Relaxed structures from a DFT study of a free-standing (011) film of 8 cation layers cut from monoclinic (P21/c) ZrO2; with 2 × (O replaced by 2 F) on each face per 38 Å² cell

They can include metastable forms, forms that only their symmetry keeps from distorting, and reference structures, such as a clean host or a free molecule. Many lattices were held, and may come from another functional. Learned potentials proposed many of the starting structures, and made any amorphous part.

A film (8 F, 28 O and 16 Zr atoms), relaxed in r2SCAN+rVV10:
52
Lattice="5.1297 0 0 0.84 7.3948 0 0 0 30.6" pbc="T T F"
F 2.567 4.4 7.003
F 1.479 1.148 7.138
F 3.525 0.07 8.572
F 0.593 3.042 8.746
Zr 2.237 4.52 8.857
Zr 1.734 1.008 9.006
O 1.624 6.472 9.032
O 2.941 2.636 9.587
O 3.971 4.995 9.738
Zr 5.159 6.569 10.361
O 0.216 1.173 10.553
Zr 4.618 3.157 10.691
O 1.071 4.623 10.81
O 2.601 0.202 10.926
O 3.469 3.708 12.244
O 5.786 6.628 12.39
Zr 1.399 0.711 12.467
O 0.677 2.73 12.588
Zr 1.761 4.711 12.829
O 2.975 6.275 13.362
O 3.077 1.271 13.521
Zr 4.269 2.826 14.086
O 5.335 4.803 14.309
Zr 4.68 6.843 14.379
O 0.28 0.924 14.487
O 2.539 3.827 14.644
O 3.505 7.374 15.957
O 4.925 2.883 16.114
Zr 1.365 4.359 16.222
O 5.839 6.4 16.292
Zr 0.936 0.98 16.515
O 2.127 2.536 17.08
O 3.07 4.927 17.238
Zr 4.283 6.492 17.773
O 4.528 1.077 18.013
Zr 3.806 3.095 18.134
O 5.388 4.574 18.211
O 1.736 0.099 18.358
O 2.604 3.608 19.675
O 4.973 6.58 19.791
Zr 0.586 0.651 19.91
O 4.988 2.635 20.049
Zr 0.886 4.635 20.239
O 2.074 6.209 20.863
O 2.265 1.173 21.012
Zr 3.47 2.803 21.594
O 4.42 4.733 21.569
Zr 3.807 6.685 21.745
F 4.612 0.768 21.856
F 1.679 3.739 22.029
F 3.725 2.661 23.463
F 3.469 6.808 23.597

A film (8 F, 28 O and 16 Zr atoms), relaxed in r2SCAN+rVV10:
52
Lattice="5.1297 0 0 0.84 7.3948 0 0 0 30.6" pbc="T T F"
F 2.585 4.419 7.02
F 1.504 1.148 7.154
F 3.546 0.07 8.588
F 0.616 3.047 8.761
Zr 2.258 4.526 8.875
Zr 1.758 1.014 9.023
O 1.647 6.479 9.056
O 2.968 2.644 9.592
O 3.989 5.003 9.764
Zr 5.179 6.576 10.38
O 0.24 1.179 10.57
Zr 4.64 3.161 10.708
O 1.092 4.626 10.828
O 2.63 0.224 10.945
O 3.48 3.691 12.258
O 5.807 6.633 12.41
Zr 1.419 0.714 12.486
O 0.696 2.732 12.61
Zr 1.786 4.714 12.847
O 3.009 6.275 13.352
O 3.084 1.274 13.562
Zr 4.287 2.822 14.102
O 5.357 4.8 14.327
Zr 4.701 6.844 14.396
O 0.295 0.92 14.51
O 2.579 3.86 14.664
O 3.48 7.33 15.962
O 4.94 2.872 16.134
Zr 1.369 4.351 16.234
O 5.833 6.4 16.314
Zr 0.956 0.975 16.556
O 2.167 2.53 17.051
O 3.04 4.918 17.319
Zr 4.251 6.476 17.774
O 4.505 1.058 18.049
Zr 3.837 3.09 18.143
O 5.42 4.545 18.195
O 1.76 0.166 18.408
O 2.663 3.487 19.73
O 4.967 6.48 19.756
Zr 0.416 0.612 19.935
O 5.079 2.674 20.021
Zr 0.984 4.598 20.224
O 2.165 6.225 20.778
F 2.016 1.244 21.234
O 4.56 4.711 21.629
O 4.37 0.803 21.68
Zr 3.623 2.796 21.671
Zr 3.878 6.622 21.792
F 1.805 3.748 22.049
F 3.855 2.793 23.545
F 3.276 6.708 23.58
